Relaxed surfaces of RbKSn2 (I41/acd)

Miller indices refer to the conventional cell with roughly a = 11.4 Å, c = 18.6 Å. A slab's termination, or an adsorbate's site, needn't be the most stable one. Unless it was free, the lattice is the bulk crystal's, which may come from another functional.

A (112) slab (16 K, 16 Rb and 32 Sn atoms), relaxed in r2SCAN+rVV10:
64
Lattice="12.4401 0 0 0 16.3844 0 0 0 28.2302" pbc="T T F"
K 3.206 0.98 8.525
K 9.427 15.4 8.526
Rb 11.613 3.208 8.871
Rb 5.394 13.173 8.868
Sn 0.432 6.62 9.285
Sn 6.651 9.76 9.284
K 8.254 6.058 9.477
K 2.034 10.323 9.475
Sn 6.316 0.386 9.992
Rb 4.198 6.82 10.009
Rb 10.418 9.561 10.009
Sn 0.097 15.997 9.991
Sn 5.7 3.263 10.319
Sn 11.922 13.12 10.32
Sn 8.471 2.295 10.548
Sn 2.252 14.089 10.547
Sn 1.435 4.813 11.433
Sn 7.655 11.572 11.427
Sn 11.122 5.864 11.575
Sn 4.903 10.518 11.574
Sn 0.933 7.672 12.027
Sn 7.156 8.713 12.028
Rb 2.827 1.178 12.126
Rb 9.048 15.207 12.123
K 11.526 2.116 12.596
K 5.304 14.266 12.594
Sn 6.52 1.626 12.671
Sn 0.301 14.758 12.671
Rb 7.768 5.196 13.192
Rb 1.551 11.189 13.189
K 3.933 4.171 14.121
K 3.935 8.141 14.114
K 10.156 8.244 14.116
K 10.158 12.214 14.109
Rb 0.1 5.195 15.041
Rb 6.323 11.188 15.038
Sn 1.349 1.626 15.559
K 8.787 2.119 15.637
K 2.565 14.269 15.634
Sn 7.571 14.758 15.559
Rb 5.043 1.178 16.107
Rb 11.264 15.206 16.104
Sn 6.934 7.671 16.202
Sn 0.717 8.712 16.203
Sn 9.187 5.867 16.657
Sn 2.969 10.52 16.655
Sn 6.435 4.813 16.803
Sn 0.216 11.571 16.798
Sn 11.838 2.296 17.684
Sn 5.62 14.089 17.682
Sn 2.169 3.265 17.91
Sn 8.391 13.121 17.911
Sn 1.554 0.387 18.239
Rb 3.673 6.823 18.221
Rb 9.893 9.565 18.221
Sn 7.775 15.999 18.238
K 12.056 6.061 18.756
K 5.837 10.326 18.753
Sn 7.439 6.624 18.946
Sn 1.219 9.764 18.945
Rb 8.697 3.212 19.362
Rb 2.478 13.177 19.359
K 4.664 0.984 19.704
K 10.885 15.404 19.705

A (112) slab (16 K, 16 Rb and 32 Sn atoms), relaxed in r2SCAN+rVV10 with the first 24 atoms held:
64
Lattice="12.4401 0 0 0 16.3844 0 0 0 27.3692" pbc="T T F"
K 11.494 2.048 11.724
K 5.274 14.336 11.724
Sn 6.473 1.674 11.936
Sn 0.253 14.71 11.936
Rb 7.799 5.24 12.393
Rb 1.579 11.144 12.393
K 3.935 4.111 13.254
K 3.935 8.177 13.254
K 10.155 8.207 13.254
K 10.155 12.273 13.254
Rb 0.072 5.24 14.115
Rb 6.292 11.144 14.115
Sn 1.397 1.674 14.572
Sn 7.617 14.71 14.572
K 8.817 2.048 14.784
K 2.596 14.336 14.784
Sn 6.92 7.577 15.369
Sn 0.7 8.807 15.369
Rb 5.101 1.144 15.476
Rb 11.321 15.24 15.476
Sn 6.427 4.711 15.932
Sn 9.186 5.77 15.944
Sn 2.966 10.614 15.944
Sn 0.207 11.673 15.932
Rb 11.663 2.949 7.946
Rb 5.443 13.436 7.946
Sn 0.331 6.579 8.473
Sn 6.551 9.805 8.473
K 8.228 6.059 8.596
K 2.008 10.325 8.596
Sn 6.212 0.718 9.125
Rb 4.124 6.836 9.139
Rb 10.344 9.548 9.139
Sn 12.432 15.666 9.125
Sn 5.76 3.517 9.685
Sn 11.98 12.867 9.685
Sn 8.492 2.429 9.941
Sn 2.271 13.955 9.941
Rb 2.828 1.263 10.504
Rb 9.048 15.121 10.504
Sn 1.367 4.802 10.605
Sn 7.587 11.582 10.605
Sn 11.047 5.832 10.747
Sn 4.827 10.552 10.747
Sn 0.889 7.667 11.189
Sn 7.109 8.717 11.189
Sn 11.964 2.418 16.752
Sn 2.208 3.529 16.786
Sn 8.429 12.856 16.786
Sn 5.744 13.966 16.752
Rb 3.604 7.099 17.033
Rb 9.824 9.285 17.033
Sn 1.841 0.641 17.357
Sn 8.062 15.743 17.357
K 12.13 6.081 17.95
K 5.91 10.303 17.95
Sn 7.324 6.552 18.153
Sn 1.104 9.833 18.153
Rb 8.768 3.142 18.505
Rb 2.548 13.242 18.505
K 4.701 4.132 19.12
K 10.921 12.253 19.12
K 11.198 0.077 19.265
K 4.978 16.307 19.265

A (101) slab (16 K, 16 Rb and 32 Sn atoms), relaxed in r2SCAN+rVV10:
64
Lattice="11.5855 0 0 -5.7928 11.0091 0 0 0 35.586" pbc="T T F"
K 0.295 0.65 7.64
Sn 1.562 9.719 8.131
Rb 5.531 1.921 8.672
Sn 4.2 9.109 9.234
Sn 8.906 0.878 9.381
Rb 1.765 6.344 9.805
Sn 2.206 2.562 10.018
Rb 6.765 6.545 10.422
K -1.485 9.42 10.502
K -1.188 3.731 10.681
Sn 2.043 9.825 11.107
Sn 4.244 4.144 11.48
Rb 0.017 0.07 11.897
Sn 3.694 1.379 12.278
K 7.299 2.062 12.725
Sn 1.69 3.465 12.784
Sn -1.692 6.477 12.789
K 4.207 7.633 13.004
Sn -3.729 8.458 13.563
Sn 7.376 5.592 14.115
Rb -0.045 9.752 14.086
Sn 3.665 10.66 14.993
Rb -1.299 3.373 15.294
Rb 4.562 3.376 15.319
K 1.421 6.164 15.267
K 1.468 0.646 15.372
Sn -2.167 7.082 15.65
Sn 7.446 1.161 16.521
Rb 5.805 8.045 16.737
Sn 2.16 9.32 17.157
Sn 9.986 0.349 17.82
Sn 1.6 3.381 17.766
K 7.246 4.617 17.765
K -1.453 10.122 17.821
Sn 3.633 5.419 18.429
Rb -0.012 6.695 18.849
Sn 4.139 2.569 19.065
Sn -3.626 7.657 19.936
K -1.468 3.084 20.214
Rb 1.299 0.357 20.292
Rb 7.023 0.354 20.267
K 4.372 8.575 20.319
Sn 2.128 4.079 20.593
Rb 5.837 4.987 21.5
Sn -1.583 9.147 21.471
Sn -2.064 6.281 22.023
K 1.586 7.107 22.582
Sn 9.895 0.265 22.802
Sn -4.101 8.263 22.797
K 4.287 1.668 22.861
Sn 7.892 2.351 23.308
Rb -0.017 3.661 23.689
Sn 1.548 10.595 24.106
Sn 3.75 4.914 24.479
K 1.188 0 24.905
K 7.278 5.319 25.084
Rb -0.972 8.194 25.164
Sn 9.38 1.168 25.568
Rb 4.028 8.395 25.781
Sn 2.679 2.852 26.205
Sn 1.593 5.631 26.352
Rb 6.055 1.81 26.914
Sn 4.23 5.02 27.455
K -0.295 3.08 27.946

A (100) slab (16 K, 16 Rb and 32 Sn atoms), relaxed in r2SCAN+rVV10 with the first 24 atoms held:
64
Lattice="11.5855 0 0 0 18.7238 0 0 0 27.4855" pbc="T T F"
Sn 3.645 3.383 12.124
Sn 7.94 5.979 12.124
Sn 2.148 12.744 12.124
Sn 9.438 15.341 12.124
K 7.252 2.34 12.284
K 4.334 7.021 12.284
K 10.127 11.702 12.284
K 1.459 16.383 12.284
Rb 0 4.681 12.464
Rb 5.793 14.043 12.464
Rb 4.514 0 13.743
Rb 10.307 0 13.743
Rb 1.278 9.362 13.743
Rb 7.071 9.362 13.743
Rb 5.793 4.681 15.021
Rb 0 14.043 15.021
K 1.459 2.34 15.202
K 10.127 7.021 15.202
K 4.334 11.702 15.202
K 7.252 16.383 15.202
Sn 9.438 3.383 15.361
Sn 2.148 5.979 15.361
Sn 7.94 12.744 15.361
Sn 3.645 15.341 15.361
Rb 1.308 0.093 8.122
Rb 4.484 9.455 8.122
Rb 5.764 4.575 9.13
Rb 0.029 13.937 9.13
K 0.888 7.13 9.195
K 4.905 16.492 9.195
Sn 9.253 5.892 9.49
Sn 8.125 15.254 9.49
K 10.135 2.377 9.629
Sn 2.154 3.469 9.564
K 7.243 11.739 9.629
Sn 3.639 12.831 9.564
Sn 7.291 7.991 10.012
Sn 10.087 17.353 10.012
Sn 4.123 1.282 10.083
Sn 1.67 10.644 10.083
Sn 9.875 8.058 11.443
Sn 7.504 17.42 11.443
Sn 1.572 1.387 11.614
Sn 4.22 10.749 11.614
Sn 7.365 1.387 15.871
Sn 10.013 10.749 15.871
Sn 4.082 8.058 16.043
Sn 1.711 17.42 16.043
Sn 9.915 1.282 17.403
Sn 7.463 10.644 17.403
Sn 1.498 7.991 17.474
Sn 4.295 17.353 17.474
K 4.342 2.377 17.857
Sn 7.947 3.469 17.922
K 1.45 11.739 17.857
Sn 9.431 12.831 17.922
Sn 3.46 5.892 17.996
Sn 2.333 15.254 17.996
K 6.681 7.13 18.291
K 10.697 16.492 18.291
Rb 11.556 4.575 18.356
Rb 5.822 13.937 18.356
Rb 7.101 0.093 19.363
Rb 10.277 9.455 19.363

A (001) slab (16 K, 16 Rb and 32 Sn atoms), relaxed in r2SCAN+rVV10:
64
Lattice="11.5855 0 0 0 11.5855 0 0 0 34.6238" pbc="T T F"
Rb 8.942 1.122 7.768
Rb 3.149 10.464 7.768
Sn 10.896 4.018 9.108
Sn 5.103 7.567 9.108
Sn 0.754 1.46 9.234
Sn 6.547 10.126 9.234
K 7.487 4.847 10.021
K 1.694 6.739 10.021
K 4.258 1.682 10.539
K 10.051 9.903 10.539
Sn 10.154 2.043 11.216
Sn 4.361 9.542 11.216
Sn 1.132 3.446 11.385
Sn 6.925 8.14 11.385
Rb 7.326 0.082 12.625
Rb 4.172 5.832 12.599
Rb 9.965 5.754 12.599
Rb 1.533 11.504 12.625
Sn 6.99 3.679 13.85
Sn 1.198 7.907 13.85
Sn 4.438 2.172 14.028
Sn 10.231 9.413 14.028
K 10.144 1.457 14.904
K 4.351 10.129 14.904
K 1.44 4.313 14.994
K 7.233 7.272 14.994
Sn 6.564 1.672 15.996
Sn 5.06 4.223 16.044
Sn 10.852 7.363 16.044
Sn 0.771 9.913 15.996
Rb 2.906 1.269 17.342
Rb 8.698 4.524 17.281
Rb 2.906 7.062 17.281
Rb 8.698 10.316 17.342
Sn 10.852 1.57 18.58
Sn 0.771 4.121 18.628
Sn 6.564 7.465 18.628
Sn 5.06 10.015 18.58
K 7.233 1.48 19.63
K 1.44 10.106 19.63
K 4.351 4.336 19.72
K 10.144 7.25 19.72
Sn 10.231 3.621 20.595
Sn 4.438 7.965 20.595
Sn 1.198 2.114 20.773
Sn 6.99 9.471 20.773
Rb 4.172 0.039 22.025
Rb 1.533 5.711 21.999
Rb 7.326 5.874 21.999
Rb 9.965 11.547 22.025
Sn 6.925 2.347 23.239
Sn 1.132 9.238 23.239
Sn 4.361 3.75 23.408
Sn 10.154 7.836 23.408
K 10.051 4.111 24.085
K 4.258 7.475 24.085
K 1.694 0.946 24.603
K 7.487 10.64 24.603
Sn 6.547 4.333 25.39
Sn 0.754 7.253 25.39
Sn 5.103 1.774 25.516
Sn 10.896 9.811 25.516
Rb 3.149 4.671 26.855
Rb 8.942 6.914 26.855

A (110) slab (16 K, 16 Rb and 32 Sn atoms), relaxed in r2SCAN+rVV10 with the first 30 atoms held:
64
Lattice="12.4401 0 0 -1.6506 12.3302 0 0 0 32.3144" pbc="T T F"
Sn 6.345 2.115 12.676
Sn 10.664 10.215 12.676
Rb 9.671 3.944 13.205
Rb 7.339 8.387 13.205
Sn 5.967 4.847 13.735
Sn 11.043 7.483 13.735
K 0.946 4.635 14.109
K 3.624 7.695 14.109
Sn 4.08 2.69 14.483
Sn 0.49 9.64 14.483
Rb 0.753 0.861 15.013
Rb 3.816 11.469 15.013
Sn 6.838 2.678 15.542
Sn 10.172 9.652 15.542
K 9.33 0 16.142
K 8.505 6.165 16.172
Sn 10.997 3.487 16.772
Sn 6.013 8.843 16.772
Rb 4.641 5.304 17.301
Rb -0.072 7.026 17.301
Sn 1.315 3.475 17.831
Sn 3.254 8.855 17.831
K 4.449 1.53 18.205
K 0.121 10.8 18.205
Sn 11.868 1.318 18.579
Sn 5.142 11.012 18.579
Rb 8.164 2.222 19.109
Rb 8.846 10.109 19.109
Sn 11.49 4.05 19.638
Sn 5.52 8.28 19.638
K 2.285 6.165 7.823
Sn 0.702 2.785 8.627
Sn 3.868 9.545 8.627
Rb 6.937 0.574 8.982
Rb 10.073 11.756 8.982
Sn 10.328 2.85 9.493
Sn 6.681 9.48 9.493
K 7.25 4.744 10.197
K 9.76 7.586 10.197
Sn -0.265 4.967 10.385
Sn 4.835 7.363 10.385
Rb 3.357 3.976 11.066
Rb 1.212 8.354 11.066
Sn 0.021 2.232 11.488
Sn 4.548 10.098 11.488
K 3.11 0 11.769
K 9.33 0 12.045
K 8.505 6.165 20.269
K 2.285 6.165 20.545
Sn 5.373 3.933 20.826
Sn -0.804 8.397 20.826
Rb 2.038 2.189 21.248
Rb 2.532 10.141 21.248
Sn 5.66 1.198 21.93
Sn -1.091 11.132 21.93
K 10.585 1.421 22.117
K 6.424 10.91 22.117
Sn 7.507 3.315 22.821
Sn 9.503 9.015 22.821
Rb 10.898 5.591 23.333
Rb 6.112 6.739 23.333
Sn 4.693 3.38 23.688
Sn -0.123 8.95 23.688
K 3.11 0 24.491

A (111) slab (24 K, 24 Rb and 48 Sn atoms), relaxed in r2SCAN+rVV10 with the first 36 atoms held:
96
Lattice="16.3844 0 0 -8.1922 20.4375 0 0 0 29.0617" pbc="T T F"
Sn 0.615 5.412 12.477
Sn 2.422 3.078 12.611
Sn 5.77 0.206 12.698
Sn -0.615 18.31 12.832
Sn 9.866 4.987 13.447
Rb 13.432 6.389 13.483
Rb 9.336 16.608 13.483
Sn -3.481 18.01 13.518
K 6.144 3.78 13.606
K 0.015 8.895 13.593
K 4.081 8.895 13.593
K 6.144 14.011 13.579
Rb 9.336 1.183 13.703
Rb -2.952 11.402 13.703
Sn 9.866 12.804 13.738
Sn 4.711 20.219 13.668
Sn 7.577 19.919 14.353
Sn 5.77 17.585 14.488
Sn 2.422 14.713 14.574
Sn 0.615 12.379 14.709
Sn -1.674 19.495 15.323
Rb 2.952 0.459 15.359
Rb 7.048 10.677 15.359
Sn 3.481 12.079 15.394
K -0.015 2.965 15.469
K 12.303 2.965 15.469
K 10.24 8.081 15.455
Sn -4.711 14.289 15.544
K 2.048 18.287 15.483
Rb 2.952 5.472 15.579
Sn 6.518 6.873 15.615
Rb -1.144 15.691 15.579
Sn 8.807 13.989 16.229
Sn 10.614 11.655 16.364
Sn -2.422 8.783 16.45
Sn -0.615 6.449 16.585
K 1.996 11.457 7.85
Rb 11.287 9.165 8.036
Sn -1.593 10.178 8.099
K 3.901 6.406 8.228
K 8.213 6.375 8.307
Sn 7.411 9.785 8.846
Sn 5.591 12.086 8.928
K -2.201 5.8 9.688
Sn 4.601 9.406 9.701
Sn -3.345 11.876 9.77
Sn 1.571 4.141 9.932
Rb 9.034 13.028 9.872
Rb 1.023 8.114 9.953
K 12.471 0.479 10.134
Rb 5.025 2.709 10.094
K 8.228 0.325 10.216
Sn -0.557 11.461 10.579
Sn 10.61 6.207 10.809
Sn -2.461 9.223 10.806
Sn 8.777 3.849 10.894
Sn 11.666 3.574 11.49
Sn 6.476 10.795 11.49
K -6.084 20.104 11.639
Sn 3.433 5.684 11.728
Rb 2.965 12.183 11.727
Rb 15.26 2.197 11.811
K 10.217 9.769 11.757
Sn 6.579 18.684 11.828
Rb 7.004 7.146 11.937
K -0.178 14.701 11.944
K -3.929 14.763 11.944
Rb 3.198 17.097 11.943
Sn 1.63 13.584 17.189
K -4.351 17.511 17.166
Sn 9.862 0.988 17.309
K 6.277 2.164 17.342
Sn 12.918 6.156 17.284
K 8.263 17.517 17.264
Rb 5.293 20.107 17.296
Sn 4.674 8.317 17.439
Rb 5.034 14.759 17.439
K -2.138 12.102 17.478
Rb 1.304 9.813 17.608
Rb 9.426 4.822 18.023
Sn 2.412 2.69 18.146
Sn 5.773 5.663 18.193
Sn 7.475 8.068 18.156
Sn 0.564 0.39 18.399
Sn -1.666 7.686 19.08
Sn 3.423 0.078 19.152
Rb 11.088 8.989 19.159
Sn 11.743 2.161 19.287
K 2.209 6.093 19.309
Rb -0.987 19.177 19.264
Rb -1.316 3.914 19.437
Sn 2.566 19.784 19.635
Sn 9.019 1.698 20.093
Sn 1.641 1.686 20.841
Rb 5.287 2.973 20.923
K 14.301 0.285 21.127

A (211) slab (24 K, 24 Rb and 48 Sn atoms), relaxed in r2SCAN+rVV10 with the first 54 atoms held:
96
Lattice="12.4401 0 0 -3.7442 20.2283 0 0 0 33.0365" pbc="T T F"
Sn 5.791 11.395 12.251
Sn 3.858 17.947 12.65
K -0.101 9.025 12.769
K 8.283 14.086 12.787
Sn 3.397 2.844 12.944
Sn 4.92 8.679 13.025
Sn 3.033 10.954 13.214
Rb -0.293 12.842 13.47
Sn 6.616 17.53 13.623
Rb 8.624 9.291 13.875
Rb 0.532 19.405 13.875
Rb 0.072 4.302 14.168
Rb 4.42 14.416 14.168
Sn -1.665 16.292 14.42
Rb 8.989 0.751 14.572
Sn 5.663 2.639 14.829
Sn 3.776 4.914 15.018
Sn 5.298 10.749 15.099
K 8.797 4.568 15.274
K -3.332 19.735 15.256
Sn 1.094 15.874 15.393
Sn 2.905 2.198 15.792
Rb 2.404 8.364 15.967
Sn -1.3 7.324 16.086
Sn -0.922 10.251 16.224
K 6.119 7.366 16.514
K 2.063 12.427 16.532
K 8.283 12.439 16.505
K 4.227 17.501 16.523
Sn -1.172 14.616 16.812
Sn -0.794 17.543 16.951
Rb 7.943 16.502 17.069
Sn 11.186 2.44 17.245
Sn 9.253 8.993 17.643
K 5.294 0.07 17.762
K 1.238 5.132 17.78
Sn 5.048 14.118 17.937
Sn 6.571 19.953 18.018
Sn 8.428 2 18.208
Rb 5.101 3.887 18.464
Sn -0.429 8.575 18.617
Rb 1.579 0.336 18.869
Rb 5.927 10.451 18.869
Rb 9.815 5.461 19.161
Rb 1.722 15.576 19.161
Sn 3.73 7.337 19.413
Rb -1.8 12.025 19.566
Sn 7.314 13.912 19.822
Sn 5.426 16.187 20.012
Sn 10.693 1.794 20.093
K 2.063 10.781 20.25
K -1.993 15.842 20.268
Sn 6.488 6.92 20.387
Sn 4.555 13.472 20.785
Sn -1.977 11.852 8.012
Rb -1.305 8.263 8.559
Rb 7.402 13.402 9.062
Sn 9.004 5.208 9.516
Rb 3.318 9.668 9.776
Sn 0.303 11.572 9.817
Sn -1.424 13.955 9.978
K 7.689 8.805 10.259
Sn -0.643 5.117 10.385
K 3.222 13.574 10.473
K -0.111 1.624 10.771
Rb -3.148 17.217 10.929
K 7.212 1.327 10.986
Sn 10.042 11.322 10.956
Sn 5.683 16.234 11.091
Sn 6.146 19.115 11.16
K 0.881 16.171 11.703
K 2.473 6.032 11.772
Sn 9.724 3.635 11.906
Sn 9.863 6.522 12.097
Rb 6.326 5.24 12.166
Sn 0.483 18.345 20.939
Rb 4.02 19.627 20.87
Sn 4.367 1.003 21.131
K 9.466 8.696 21.334
K 7.874 18.835 21.264
Sn 4.2 5.751 21.877
Sn 4.663 8.633 21.946
K 6.878 3.312 22.05
Rb 1.054 7.65 22.107
Sn 0.304 13.544 22.08
K 1.762 3.014 22.266
K 7.124 11.292 22.563
Sn -1.451 19.749 22.651
K 2.658 16.061 22.777
Sn -0.67 10.911 23.059
Sn -2.397 13.295 23.22
Rb 7.029 15.199 23.261
Sn 1.343 19.658 23.52
Rb 2.945 11.464 23.974
Rb -0.788 16.603 24.478
Sn -0.116 13.015 25.024

A (301) slab (24 K, 24 Rb and 48 Sn atoms), relaxed in r2SCAN+rVV10 with the first 38 atoms held:
96
Lattice="11.5855 0 0 -5.7928 28.6769 0 0 0 29.1378" pbc="T T F"
Sn 1.619 10.592 12.207
Sn 7.94 15.283 12.634
K 7.252 2.002 12.667
Sn 3.645 3.055 12.721
K 4.334 16.336 12.688
Sn 9.967 7.746 13.149
Sn 7.94 5.598 13.246
Rb 0 4.258 13.317
K 4.334 6.586 13.613
Sn -1.619 17.217 13.573
K -1.459 20.92 13.634
Rb -1.278 28.092 13.623
Rb 4.514 28.092 13.623
Sn 4.174 10.289 13.673
Rb 5.793 23.249 13.93
Sn 2.148 21.909 14.001
Sn 4.174 19.761 14.098
Sn -2.148 24.452 14.525
K -1.459 11.171 14.559
Sn 2.148 12.224 14.612
K 1.459 25.505 14.579
Sn 7.411 16.915 15.04
Sn -2.148 14.767 15.137
Rb 5.793 13.427 15.208
K 1.459 1.412 15.525
Rb 1.278 8.584 15.514
Rb 7.071 8.584 15.514
K 1.459 15.755 15.504
Sn -4.174 26.386 15.464
Sn 1.619 19.458 15.564
Rb 5.793 3.741 15.821
Sn 9.438 2.401 15.892
Sn 7.411 0.253 15.989
Sn 2.148 4.944 16.416
K 7.252 20.34 16.45
K 10.127 5.997 16.47
Sn 3.645 21.393 16.504
Sn -1.619 26.084 16.931
Rb 7.01 0.409 8.03
Rb 5.688 24.217 8.034
Rb 1.37 0.565 8.13
Sn -2.451 22.834 8.156
Sn 7.218 20.708 8.719
Sn 2.26 25.607 8.787
K -1.297 26.056 9.101
K -2.703 17.433 9.505
Sn 4.188 27.696 9.672
Rb -1.26 9.669 10.015
Sn -1.655 20.735 9.98
Rb 5.788 5.047 10.073
K 10.308 2.708 10.177
Sn 2.243 3.633 10.157
Sn 4.249 1.444 10.271
Sn 9.419 6.125 10.711
K 4.214 21.802 10.746
Sn -3.682 22.647 10.918
K 1.433 7.091 11.009
Sn 1.652 27.27 11.193
Sn 3.768 25.269 11.299
Rb 0.136 23.632 11.356
K 6.697 11.629 11.531
Sn 1.67 1.173 11.735
Sn 7.413 8.082 11.659
Rb 1.085 19.002 11.816
K -4.312 26.086 11.777
Sn 3.529 12.79 12.082
Rb -0.014 14.008 12.075
Rb 7.118 19.217 12.13
Sn -3.562 23.89 17.038
Rb 0.084 22.778 17.222
Sn 4.203 6.803 17.351
Rb -0.986 17.624 17.433
Sn 4.165 28.63 17.461
K 4.098 10.594 17.583
Rb -0.116 12.775 17.626
Sn 7.657 11.424 17.723
K 4.885 25.232 17.81
Sn -1.79 9.422 17.897
Sn 3.668 14.255 18.007
Rb 3.953 17.985 18.102
Sn 7.999 1.892 18.408
K 7.222 14.828 18.423
K 4.787 0.476 18.568
Sn 1.626 6.508 18.835
Sn 3.625 4.308 18.888
Rb 0.025 2.952 19.09
K 7.212 5.309 19.105
Sn 7.345 9.052 19.483
Sn 1.453 15.545 19.455
Sn 9.226 11.191 20.201
Sn 2.495 12.843 20.245
K 0.697 9.547 20.367
Sn 4.031 15.317 20.813
Rb 4.428 7.361 20.987
Rb 5.894 12.136 21.231
K -0.44 13.744 21.824

A (310) slab (24 K, 24 Rb and 48 Sn atoms), relaxed in r2SCAN+rVV10 with the first 40 atoms held:
96
Lattice="18.7238 0 0 -9.3619 18.3183 0 0 0 27.9571" pbc="T T F"
Rb 4.681 0.512 11.85
Sn -1.298 11.051 11.948
Sn -3.383 8.961 12.087
K 7.021 17.389 12.14
K 11.702 8.257 12.153
Sn 3.383 16.685 12.206
Sn 1.298 14.595 12.345
Rb 4.681 6.816 12.444
Rb 0 2.129 12.658
Sn -5.979 15.264 12.68
Sn 8.063 8.626 12.756
K -2.34 14.661 13.049
K -2.34 5.489 13.076
Sn 12.744 4.886 13.445
Sn 8.063 11.524 13.369
Rb 0 18.021 13.467
Rb 4.681 13.334 13.682
Sn 1.298 5.555 13.78
Sn 3.383 3.465 13.919
K 7.021 2.761 13.985
Sn -3.383 11.189 14.038
K 11.702 11.893 13.972
Sn -1.298 9.1 14.177
Rb 14.043 1.32 14.275
Sn 5.979 9.769 14.512
Rb 9.362 14.952 14.49
Sn 10.66 3.131 14.588
K 2.34 9.166 14.881
K -7.021 18.312 14.908
Sn 10.66 6.029 15.201
Rb 0 12.526 15.299
Sn -3.383 17.709 15.277
Rb 14.043 7.839 15.513
Sn 17.425 0.06 15.612
K 7.021 6.398 15.804
K 2.34 15.584 15.817
Sn 5.979 16.288 15.751
Sn 3.383 5.694 15.87
Sn 1.298 3.604 16.009
Rb -4.681 14.143 16.107
Sn 15.221 2.977 8.143
K -8.549 17.178 8.135
Sn 5.882 2.135 8.501
Sn 8.205 3.874 8.584
Rb 4.545 17.865 8.64
K -2.018 17.209 8.819
K 6.77 7.118 9.11
Sn 17.339 1.3 9.236
K 2.39 3.185 9.629
Sn -1.316 4.178 9.718
Rb 14.131 5.901 9.78
Sn -5.774 15.933 9.835
Rb 9.317 10.951 9.977
Sn 1.254 16.543 10.129
Sn 3.38 14.564 10.181
Rb -4.476 12.432 10.472
K 6.834 13.844 10.573
Sn 7.909 1.883 10.7
K 11.584 1.943 10.732
Sn 5.921 4.068 10.678
Rb -0.144 7.545 10.783
K 2.086 11.468 10.816
Sn 10.706 14.209 10.761
Sn 15.347 2.49 11.1
Sn -7.96 17.066 11.545
Sn 5.929 10.34 11.6
Rb 9.273 5.208 11.809
Rb 9.42 9.439 16.172
K 16.288 3.403 16.421
Sn 12.77 4.339 16.381
Sn -1.384 15.951 16.491
Sn 8.039 0.538 17.103
Sn 3.274 12.272 17.06
K 7.135 12.692 17.106
K 11.943 0.872 17.223
Rb 0.203 7.066 17.186
Sn 12.733 10.496 17.297
Sn 10.846 12.716 17.323
Rb 4.622 2.334 17.38
K -2.447 10.508 17.565
Sn 15.383 0.131 17.796
Sn 8.123 16.389 17.833
Rb 9.41 3.758 17.979
Rb 4.516 8.909 18.209
Sn -3.517 17.14 18.204
Sn 1.167 10.573 18.332
Rb 0.058 1.374 18.773
K 11.917 7.421 18.797
Sn 1.219 13.478 18.851
K -7.312 15.574 19.205
Rb 4.83 15.036 19.334
Sn 10.596 10.737 19.476
Sn -5.767 12.417 19.455
K -2.467 13.777 19.527
Rb -0.083 16.763 19.864
Sn 3.259 11.732 20.031
